Relaxed crystal structures

Y5Sn4 (Pnma), relaxed in r2SCAN:
{"group": "Pnma", "cell": {"a": 8.094, "b": 15.51, "c": 8.15}, "sites": [["Y", "4c", 0.2141, 0.25, 0.0032], ["Y", "8d", 0.0371, 0.1011, 0.6761], ["Y", "8d", 0.1185, 0.6194, 0.84], ["Sn", "4c", 0.0802, 0.25, 0.3788], ["Sn", "4c", 0.3447, 0.25, 0.6444], ["Sn", "8d", 0.2212, 0.0435, 0.0304]]}

Y5Ge4 (Cmce), relaxed in r2SCAN:
{"group": "Cmce", "cell": {"a": 14.752, "b": 7.704, "c": 7.717}, "sites": [["Y", "4a", 0, 0, 0], ["Y", "16g", 0.139, 0.1712, 0.3335], ["Ge", "8d", 0.203, 0, 0], ["Ge", "8f", 0, 0.1269, 0.6278]]}

Y5Si4 (Pnma), relaxed in r2SCAN:
{"group": "Pnma", "cell": {"a": 7.468, "b": 14.657, "c": 7.684}, "sites": [["Y", "4c", 0.1411, 0.25, -0.0099], ["Y", "8d", 0.9666, 0.098, 0.6835], ["Y", "8d", 0.1863, 0.622, 0.8212], ["Si", "4c", 0.0173, 0.25, 0.3988], ["Si", "4c", 0.256, 0.25, 0.625], ["Si", "8d", 0.1406, 0.0416, 0.0257]]}

Y5Sb4 (Cmce), relaxed in r2SCAN:
{"group": "Cmce", "cell": {"a": 15.276, "b": 8.173, "c": 8.185}, "sites": [["Y", "4a", 0, 0, 0], ["Y", "16g", 0.1368, 0.1596, 0.3403], ["Sb", "8d", 0.2003, 0, 0], ["Sb", "8f", 0, 0.1442, 0.6432]]}

Y5Sn4 (P63/mcm), relaxed in r2SCAN:
{"group": "P6_3/mcm", "cell": {"a": 9.331, "c": 6.596}, "sites": [["Y", "4d", "1/3", "2/3", 0], ["Y", "6g", 0.2679, 0, 0.25], ["Sn", "6g", 0.6103, 0, 0.25], ["Sn", "2b", 0, 0, 0]]}

Y5Ga4 (Pnma), relaxed in r2SCAN:
{"group": "Pnma", "cell": {"a": 7.477, "b": 15.156, "c": 7.916}, "sites": [["Y", "4c", 0.1573, 0.25, 0.9833], ["Y", "8d", 0.9787, 0.0935, 0.6834], ["Y", "8d", 0.1775, 0.6218, 0.8237], ["Ga", "4c", 0.0275, 0.25, 0.3944], ["Ga", "4c", 0.2663, 0.25, 0.6242], ["Ga", "8d", 0.1554, 0.0411, 0.0276]]}

Y5Ge4 (R3), relaxed in r2SCAN:
{"group": "R3", "cell": {"a": 12.413, "c": 15.369}, "sites": [["Y", "3a", 0, 0, 0.32], ["Y", "3a", 0, 0, 0.5727], ["Y", "3a", 0, 0, 0.825], ["Y", "9b", 0.1165, 0.7379, 0.321], ["Y", "9b", 0.1468, 0.7374, 0.8075], ["Y", "9b", 0.623, 0.7466, 0.5655], ["Y", "9b", 0.6231, 0.7438, 0.0666], ["Ge", "9b", 0.1712, 0.9521, 0.2218], ["Ge", "9b", 0.1687, 0.9571, 0.7153], ["Ge", "9b", 0.8263, 0.5426, 0.2893], ["Ge", "9b", 0.835, 0.5404, 0.7988]]}

Y5In4 (Pnma), relaxed in r2SCAN:
{"group": "Pnma", "cell": {"a": 7.892, "b": 15.792, "c": 8.301}, "sites": [["Y", "4c", 0.1632, 0.25, 0.9951], ["Y", "8d", 0.9915, 0.0944, 0.6834], ["Y", "8d", 0.1683, 0.6239, 0.8296], ["In", "4c", 0.0313, 0.25, 0.3895], ["In", "4c", 0.2856, 0.25, 0.6377], ["In", "8d", 0.1715, 0.0404, 0.0321]]}

Y5Sn4 (Pnma), relaxed in PBEsol:
{"group": "Pnma", "cell": {"a": 7.931, "b": 15.294, "c": 8.074}, "sites": [["Y", "4c", 0.1941, 0.25, 0.0024], ["Y", "8d", 0.0171, 0.0964, 0.6791], ["Y", "8d", 0.1377, 0.6229, 0.8368], ["Sn", "4c", 0.06, 0.25, 0.3839], ["Sn", "4c", 0.3259, 0.25, 0.6475], ["Sn", "8d", 0.2026, 0.0412, 0.0373]]}
